Relaxed structures: amorphous Si64Zn24P12 oxide

A learned potential made each cell by melting and quenching, and DFT then relaxed it at 0 K.

A cell of the glass, with its volume free (O65P4Si23Zn9), relaxed in r2SCAN+rVV10:
101
Lattice="11.2587 0 0 0 11.2587 0 0 0 11.2587" pbc="T T T"
Si 6.641 9.866 0.085
Si 8.623 1.11 0.192
O 7.438 0.019 0.282
O 0.009 6.176 0.516
O 7.534 8.568 0.459
O 6.39 6.173 0.613
O 3.791 6.716 0.734
Si 4.885 5.583 0.816
Si 0.721 7.616 0.781
Zn 1.613 3.336 1.01
O 5.342 9.96 1.03
O 10.812 8.715 1.067
Si 3.865 10.692 1.057
Si 7.405 7.189 1.295
O 8.799 6.398 1.424
O 10.171 3.984 1.475
Si 10.176 5.606 1.59
O 8.954 1.564 1.742
O 4.089 0.922 1.775
O 2.9 9.749 1.86
Zn 3.525 7.995 2.087
O 1.474 7.418 2.246
O 4.869 4.809 2.262
O 2.274 4.101 2.433
Si 10.436 9.557 2.39
O 0.26 10.838 2.434
Si 9.725 2.805 2.52
O 8.932 9.986 2.546
O 6.356 1.397 2.83
O 6.894 7.619 2.789
O 11.15 2.01 2.916
Zn 7.866 0.188 3.15
P 4.855 1.279 3.08
O 10.708 6.008 3.107
Si 3.704 4.154 3.157
O 4.274 2.651 3.516
P 0.16 0.61 3.59
Si 0.516 7.155 3.555
O 4.514 7.323 3.612
O 10.936 8.589 3.711
O 9.013 3.383 3.787
P 5.929 7.525 4.021
O 4.578 0.3 4.19
O 1.444 0.809 4.368
O 10.242 0.177 4.451
O 3.399 4.882 4.576
O 6.015 8.948 4.668
O 1.393 6.729 4.816
O 6.524 6.518 4.983
O 7.414 11.12 5.097
O 0.888 4.2 5.212
Zn 9.973 4.097 5.275
Zn 10.128 9.716 5.324
Zn 1.02 2.359 5.382
Si 2.05 5.312 5.367
Zn 5.88 0.958 5.482
O 8.494 8.706 5.52
Si 7.157 9.61 5.628
Zn 8.275 6.759 5.69
O 10.445 2.331 6.077
O 9.482 5.555 6.355
O 5.236 2.091 6.746
O 11.169 9.235 6.8
O 2.444 5.512 6.911
O 6.586 9.624 7.148
Si 10.241 2.152 7.65
O 10.29 0.585 8.064
P 10.895 8.533 8.096
Si 5.289 1.391 8.171
O 8.856 2.812 8.152
Zn 9.651 5.752 8.228
O 9.656 7.693 8.182
O 4.299 0.098 8.297
O 0.245 2.884 8.345
O 4.655 4.858 8.307
O 6.755 0.695 8.419
Si 3.093 5.255 8.358
O 0.847 7.625 8.435
Si 6.952 10.354 8.545
O 2.054 1.1 8.938
O 2.611 9.525 8.927
O 8.507 10.152 8.908
O 2.386 3.967 9.094
O 3.058 6.709 9.117
Si 1.486 2.607 9.344
O 6.921 4.19 9.304
Si 2.162 8.024 9.349
O 10.938 9.604 9.264
Si 9.893 10.865 9.269
Si 3.04 11.081 9.265
O 4.966 2.414 9.379
Si 8.404 3.595 9.521
Si 5.342 3.99 9.495
O 9.425 4.797 9.787
O 6.147 9.726 9.8
O 9.867 0.351 10.708
O 8.277 2.476 10.702
O 3.407 11.124 10.83
O 1.007 2.501 10.863
O 4.749 4.44 10.926
O 1.676 8.097 10.883

A cell of the glass, with its volume free (O64P4Si23Zn8), relaxed in r2SCAN+rVV10:
99
Lattice="11.2809 0 0 0 11.2809 0 0 0 11.2809" pbc="T T T"
O 6.527 7.847 0.074
O 4.202 9.995 0.065
O 1.582 1.376 0.454
O 4.046 2.702 0.499
Zn 8.95 3.61 0.717
Si 5.536 6.753 0.82
O 9.622 6.311 0.902
Zn 5.878 2.448 0.967
O 10.197 2.311 1.245
Si 2.663 2.263 1.271
O 8.145 0.158 1.377
O 7.197 3.809 1.389
O 4.354 7.701 1.441
Si 3.975 9.268 1.517
O 2.013 3.63 1.918
Zn 1.524 11.106 2.047
O 6.377 6.206 2.137
O 2.562 9.58 2.141
O 5.171 10.041 2.432
O 0.033 5.22 2.549
Si 9.978 6.137 2.493
O 11.101 0.201 2.647
O 2.988 1.285 2.559
Si 7.175 4.89 2.607
O 6.311 1.459 2.686
Si 10.437 1.634 2.723
Si 7.727 0.671 2.861
O 8.748 5.154 2.946
Si 0.935 3.994 3.051
Zn 4.603 0.813 3.202
O 10.08 7.499 3.266
O 8.939 1.55 3.437
O 0.049 2.734 3.544
O 7.493 10.553 3.673
Si 6.041 9.874 3.786
O 6.579 4.257 3.999
O 6.017 8.392 4.314
O 1.707 4.521 4.44
Zn 10.874 8.063 4.799
O 5.227 10.941 4.777
O 4.749 6.192 5.243
O 7.413 6.378 5.252
Si 7.182 4.76 5.431
O 0.961 6.743 5.383
Si 6.021 7.218 5.398
O 10.817 4.684 5.578
P 0.98 5.277 5.588
O 8.439 3.858 5.815
O 10.724 9.3 6.096
O 3.924 3.705 6.365
Si 5.133 11.218 6.399
Si 9.853 3.796 6.539
Si 4.62 5.161 6.518
O 5.317 1.51 6.684
O 10.345 2.263 6.727
O 6.18 4.683 6.714
O 3.646 10.745 6.766
O 1.574 4.823 6.924
O 5.872 7.815 6.876
O 6.238 10.35 7.182
O 1.142 11.103 7.175
Si 11.139 10.123 7.355
Si 4.282 2.546 7.459
O 2.878 1.784 7.706
O 3.822 5.937 7.688
O 9.92 11.215 7.661
Si 2.57 0.204 7.753
P 9.926 1.437 8.045
O 9.836 4.602 7.957
Si 6.015 8.946 7.994
O 8.504 1.863 8.301
Si 2.325 5.533 8.254
O 1.416 6.858 8.438
O 0.185 9.206 8.669
O 5.036 3.012 8.822
O 7.287 8.579 8.902
O 4.712 9.062 8.929
O 11.019 1.76 9.024
Zn 6.935 2.693 9.039
O 7.646 4.498 9.256
P 9.11 4.807 9.326
O 2.897 10.977 9.252
Si 1.029 8.06 9.435
O 2.439 4.533 9.459
O 9.304 6.331 9.582
Si 3.569 9.662 9.905
O 2.397 8.583 10.102
O 9.853 4.02 10.383
Zn 4.074 4.204 10.352
O 9.382 0.361 10.547
Si 7.475 8.793 10.492
O 0.141 7.506 10.666
O 7.16 10.403 10.693
O 7.141 1.604 10.871
Zn 11.101 1.573 10.922
Si 9.873 7.191 10.871
O 9.015 8.552 10.892
P 8.024 0.347 11.132
O 5.066 5.576 11.172

A cell of the glass, with its volume free (O65P4Si23Zn9), relaxed in r2SCAN+rVV10:
101
Lattice="11.191 0 0 0 11.191 0 0 0 11.191" pbc="T T T"
O 3.885 10.203 0.005
O 2.127 8.106 0.062
Si 10.36 10.703 0.08
Si 8.368 1.588 0.215
O 11.07 6.749 0.447
O 3.823 3.709 0.602
O 3.888 6.204 0.828
O 9.587 2.403 0.928
O 8.008 5.12 0.939
O 8.574 7.738 0.931
O 7.04 1.591 1.115
O 3.304 1.236 1.387
Si 3.587 10.825 1.461
Si 7.679 6.6 1.616
O 10.86 10.759 1.616
O 6.145 7.016 1.737
Zn 1.289 7.339 1.777
Si 3.765 2.695 1.859
O 2.203 10.124 1.901
O 0.618 2.462 2.099
Si 4.646 6.669 2.206
P 10.339 2.588 2.301
Si 8.466 4.582 2.442
O 4.76 10.465 2.526
Si 6.685 2.111 2.598
O 5.15 2.526 2.632
O 10.011 4.11 2.602
Si 0.812 10.315 2.674
O 4.021 8.003 2.845
O 1.812 5.894 2.85
O 2.81 3.341 3.029
O 7.52 3.424 2.954
O 8.16 6.039 3.106
O 4.407 5.431 3.234
O 0.466 8.749 3.2
O 9.741 1.723 3.364
Si 2.853 4.953 3.56
O 6.999 0.941 3.676
Si 4.524 9.323 3.705
O 0.935 0.154 3.866
Zn 1.439 2.045 3.853
O 9.82 7.274 4.464
O 5.89 8.956 4.527
Si 10.943 8.423 4.685
O 3.4 9.818 4.705
Zn 10.409 0.629 4.924
O 2.621 4.69 5.122
P 7.138 1.2 5.224
O 10.277 9.786 5.206
O 6.799 2.661 5.51
O 7.305 7.047 5.504
O 0.682 1.973 5.646
Si 8.851 6.617 5.587
O 8.49 0.686 5.673
O 0.811 7.694 5.689
O 8.977 5.006 5.835
O 5.953 0.428 5.877
Si 6.453 8.341 5.938
Zn 3.851 11.075 5.974
O 3.304 1.684 6.26
Zn 5.101 2.614 6.508
Si 2.884 4.679 6.72
Si 1.778 2.023 6.848
O 7.413 9.343 6.796
O 5.194 7.933 6.929
Zn 9.285 9.87 6.919
O 4.437 4.371 7.034
O 9.447 7.365 6.979
Si 1.583 7.467 7.068
O 2.475 6.145 7.232
O 2.605 8.685 7.207
O 1.921 3.558 7.387
Si 8.728 4.526 7.403
Zn 6.388 10.768 7.649
O 8.668 2.89 7.699
O 4.528 10.354 7.728
Si 4.113 8.79 7.809
O 1.4 1.006 8.04
O 7.466 5.257 7.999
O 10.788 10.209 7.992
O 10.094 5.092 8.149
O 6.209 2.609 8.347
Si 10.115 6.704 8.298
O 7.772 0.627 8.4
Zn 5.748 4.743 8.422
O 0.516 7.228 8.367
P 7.631 2.118 8.582
Si 0.701 10.964 8.851
O 3.962 8.336 9.364
O 1.909 10.013 9.419
O 9.38 7.145 9.648
O 8.06 2.439 10.05
O 5.044 5.077 10.137
O 0.063 0.379 10.25
Zn 1.316 6.636 10.246
O 2.496 5.155 10.251
Si 2.933 9.178 10.349
O 10.362 9.163 10.846
P 3.812 5.049 10.971
Si 9.85 7.668 11.108
O 8.835 0.077 11.187

A cell of the glass, with its volume free (O62P4Si22Zn8), relaxed in r2SCAN+rVV10:
96
Lattice="11.0093 0 0 0 11.0093 0 0 0 11.0093" pbc="T T T"
P 3.372 9.391 0.046
O 6.659 8.667 0.112
O 1.812 9.387 0.094
O 7.061 3.865 0.25
Si 0.781 8.052 0.223
Zn 4.604 6.235 0.316
O 8.633 6.18 0.467
O 3.886 8.09 0.506
O 10.361 2.508 0.834
O 10.314 8.367 0.784
O 3.901 10.63 0.82
O 4.672 2.202 0.907
O 9.077 0.197 0.972
Si 3.383 1.243 1.025
O 1.513 6.855 1.014
Si 9.254 7.312 1.445
P 6.55 8.197 1.521
O 5.938 6.774 1.64
Zn 6.266 10.883 1.716
Si 10.081 1.206 1.759
O 3.625 5.271 1.824
Zn 6.248 2.958 1.885
O 0.401 0.412 2.065
O 8.016 8.083 2.142
Si 2.269 6.046 2.217
O 2.784 1.128 2.515
O 5.879 9.212 2.453
O 10.087 6.695 2.66
O 6.775 1.323 2.88
O 1.111 5.09 2.886
O 1.787 9.597 3.015
O 9.395 1.661 3.122
O 6.756 4.386 3.072
Si 1.563 0.215 3.164
O 2.847 7.175 3.243
Zn 5.122 5.659 3.251
O 9.509 4.325 3.508
Si 10.654 5.466 3.506
Si 8.033 1.373 3.922
Si 2.51 8.552 4.006
Si 7.987 4.233 4.101
O 5.89 7.011 4.479
O 3.797 9.345 4.511
O 1.21 0.632 4.645
O 8.274 10.927 4.622
O 7.86 2.752 4.822
O 4.552 4.695 4.959
O 10.878 5.99 5.022
O 7.939 5.599 5.062
O 1.591 8.033 5.248
O 7.947 8.134 5.305
P 7.055 6.842 5.371
O 6.089 10.024 5.502
Si 7.654 9.777 5.575
O 2.276 5.402 5.664
Si 1.14 6.581 5.799
Si 4.523 9.931 5.814
P 3.494 4.485 5.979
O 3.074 3.031 6.149
O 3.942 0.362 6.213
Zn 1.956 0.817 6.283
O 6.632 6.568 6.837
O 4.256 8.819 6.952
O 8.274 10.002 7.041
Zn 4.234 1.914 7.314
O 0.785 6.787 7.337
O 3.956 4.963 7.43
O 1.981 0.823 8.157
Si 6.841 6.765 8.458
Si 4.419 8.501 8.51
Si 7.722 9.43 8.459
O 6.1 9.658 8.48
O 8.019 7.849 8.572
O 5.427 1.926 8.734
Si 1.582 6.918 8.721
O 2.955 7.724 8.709
O 2.92 3.068 8.917
Si 3.333 4.62 8.935
O 5.384 7.258 8.978
O 1.978 5.429 9.234
Si 1.853 1.9 9.32
O 7.282 5.452 9.252
Zn 5.548 0.206 9.448
O 0.381 2.554 9.421
O 3.945 9.743 9.621
O 8.548 10.194 9.591
O 0.528 7.59 9.72
O 8.887 1.719 9.829
O 4.486 4.82 10.033
O 9.462 4.243 10.051
Zn 5.562 3.136 10.182
Si 10.046 2.766 10.269
Si 8.299 0.412 10.583
Si 8.091 4.936 10.581
O 2.331 1.416 10.814
O 6.727 0.581 10.968

A cell of the glass, with its volume free (O62P4Si22Zn8), relaxed in r2SCAN+rVV10:
96
Lattice="11.0358 0 0 0 11.0358 0 0 0 11.0358" pbc="T T T"
Si 0.113 4.903 0.014
O 9.006 10.764 0.087
O 10.574 6.403 0.22
Si 4.735 0.386 0.342
Si 7.079 7.132 0.303
O 6.167 1.296 0.353
O 3.326 7.392 0.387
O 1.702 5.077 0.483
O 8.009 8.417 0.489
O 10.626 8.837 0.619
O 4.891 9.784 0.571
Si 6.554 2.838 0.853
O 10.916 1.268 1.108
O 10.177 4.07 1.091
Si 2.507 6.286 1.246
O 5.339 3.718 1.407
O 3.864 0.945 1.543
Si 10.865 7.435 1.454
O 7.817 2.79 1.85
O 6.836 6.59 1.808
O 1.372 7.199 1.977
O 3.611 5.596 2.225
Si 9.138 3.648 2.258
Si 0.173 1.762 2.574
O 1.613 2.484 2.628
Si 4.684 4.489 2.69
O 9.911 7.288 2.712
Zn 3.72 10.728 2.866
O 8.534 4.928 3.103
O 10.01 2.655 3.206
Si 7.226 5.953 3.233
O 4.185 9.008 3.4
O 0.3 0.402 3.486
O 3.961 3.366 3.58
O 5.888 5.099 3.601
Si 2.707 2.42 3.812
Zn 10.196 6.11 4.105
O 3.136 0.928 4.239
O 0.555 4.828 4.264
O 7.582 7.008 4.429
O 0.017 9.331 4.699
P 10.91 10.823 4.831
P 4.185 8.842 4.903
O 9.455 0.267 5.076
O 1.897 2.911 5.178
O 4.15 7.34 5.247
O 5.522 9.47 5.446
P 1.342 4.352 5.453
O 2.674 5.175 5.455
O 2.998 9.511 5.573
O 7.705 2.19 5.893
O 9.431 5.914 5.895
O 0.755 0.352 5.951
Zn 2.802 0.449 6.043
O 5.345 1.068 6.047
Si 8.08 6.775 5.989
Zn 1.094 8.651 6.135
Si 3.187 6.464 6.312
Si 8.628 0.924 6.352
O 5.599 3.764 6.495
Si 5.931 10.643 6.551
Si 6.271 2.311 6.705
O 6.788 6.145 6.692
O 7.541 10.752 6.689
O 0.655 4.292 6.784
O 1.953 7.237 6.895
O 8.506 8.089 6.957
Si 5.668 5.172 7.318
O 4.239 5.898 7.368
O 10.67 9.328 7.4
O 9.668 1.334 7.509
Zn 10.323 5.303 7.722
Zn 0.383 0.13 7.945
O 5.175 10.227 7.892
O 2.578 11.012 7.863
P 9.681 8.323 7.994
O 6.447 1.894 8.226
O 8.594 4.362 8.436
O 10.341 7.057 8.4
Zn 9.97 2.912 8.706
Si 3.808 10.487 8.76
O 6.024 4.954 8.857
O 9.065 8.997 9.248
Si 7.47 4.725 9.524
O 3.62 9.036 9.48
Zn 7.512 1.531 9.649
O 0.019 4.296 9.571
O 0.272 0.296 9.775
O 4.148 0.57 9.89
O 9.245 1.984 10.221
O 7.133 3.483 10.531
O 7.818 6.004 10.452
O 5.725 7.562 10.571
Si 10.204 0.807 10.781
Si 4.373 8.431 10.787
Si 9.245 9.197 10.897

A cell of the glass, with its volume free (O63P4Si22Zn9), relaxed in r2SCAN+rVV10:
98
Lattice="11.2634 0 0 0 11.2634 0 0 0 11.2634" pbc="T T T"
O 0.941 5.734 0.134
O 7.604 6.575 0.12
O 9.859 7.928 0.446
O 5.304 2.099 0.47
Si 3.661 2.023 0.674
O 3.769 9.21 0.916
O 6.614 4.613 1.032
Si 8.371 7.582 1.04
O 1.323 8.563 0.977
O 7.551 8.979 1.036
P 2.737 8.047 1.053
O 3.338 0.506 1.209
Zn 0.072 7.028 1.358
O 5.772 10.781 1.461
O 2.967 3.068 1.627
Si 4.213 10.557 1.747
Si 7.136 10.145 2.047
O 8.31 11.244 2.025
O 7.932 2.683 2.094
O 3.041 7.279 2.305
Si 6.942 3.919 2.426
O 8.63 7.128 2.581
Si 8.449 1.364 2.833
O 0.368 6.405 3.145
O 10.001 1.534 3.219
O 5.606 3.448 3.181
Zn 2.495 2.738 3.39
O 3.989 10.469 3.357
O 7.719 4.874 3.497
O 6.824 9.625 3.542
Zn 1.841 7.874 3.779
Si 7.993 6.402 3.887
O 10.827 3.908 4.007
O 7.604 1.188 4.184
Si 0.438 5.253 4.241
O 1.034 1.68 4.299
O 0.929 9.348 4.343
Zn 1.17 11.082 4.335
Si 10.804 2.324 4.366
O 1.987 4.663 4.383
O 6.631 7.161 4.353
O 3.798 2.257 4.654
Si 4.989 3.304 4.679
Si 6.594 8.702 4.863
Si 4.443 10.543 4.902
O 9.006 6.525 5.127
O 4.504 4.777 5.198
O 2.975 6.996 5.178
O 4.997 9.028 5.317
Si 3.043 5.412 5.407
O 5.605 0.211 5.458
Si 6.77 1.306 5.538
O 6.171 2.794 5.692
O 0.149 5.902 5.714
O 3.092 10.862 5.722
O 10.099 2.094 5.816
O 7.557 9.073 6.038
Si 10.062 6.538 6.342
Zn 3.872 7.888 6.634
O 7.794 1.004 6.756
O 2.548 5.208 6.954
O 10.315 8.002 7.022
Si 9.173 1.788 7.106
O 0.897 11.049 7.09
Si 2.476 10.614 7.196
O 9.543 5.584 7.537
O 2.562 9.032 7.529
Zn 8.679 9.061 7.469
O 5.115 6.812 7.631
O 6.984 5.12 7.66
O 8.797 3.133 7.88
Zn 0.722 8.401 7.986
O 9.902 0.739 8.098
O 2.481 2.888 8.108
Si 3.039 4.381 8.228
O 4.677 4.389 8.189
O 3.142 0.315 8.314
Si 8.47 4.652 8.277
P 5.657 5.594 8.308
Si 0.051 0.077 8.48
Si 2.449 1.584 9.078
O 8.318 9.664 9.204
O 11.178 9.882 9.167
O 0.905 1.141 9.347
O 1.14 7.051 9.252
O 5.78 1.15 9.378
Zn 7.331 11.184 9.541
O 2.628 5.106 9.638
O 5.904 5.856 9.796
O 8.457 4.905 9.855
O 6.514 3.488 10.105
P 1.825 6.262 10.317
Zn 9.803 9.147 10.29
O 3.113 2.073 10.423
P 6.322 2.031 10.523
Si 7.072 5.091 10.788
O 7.617 1.327 10.926
O 2.999 7.154 11
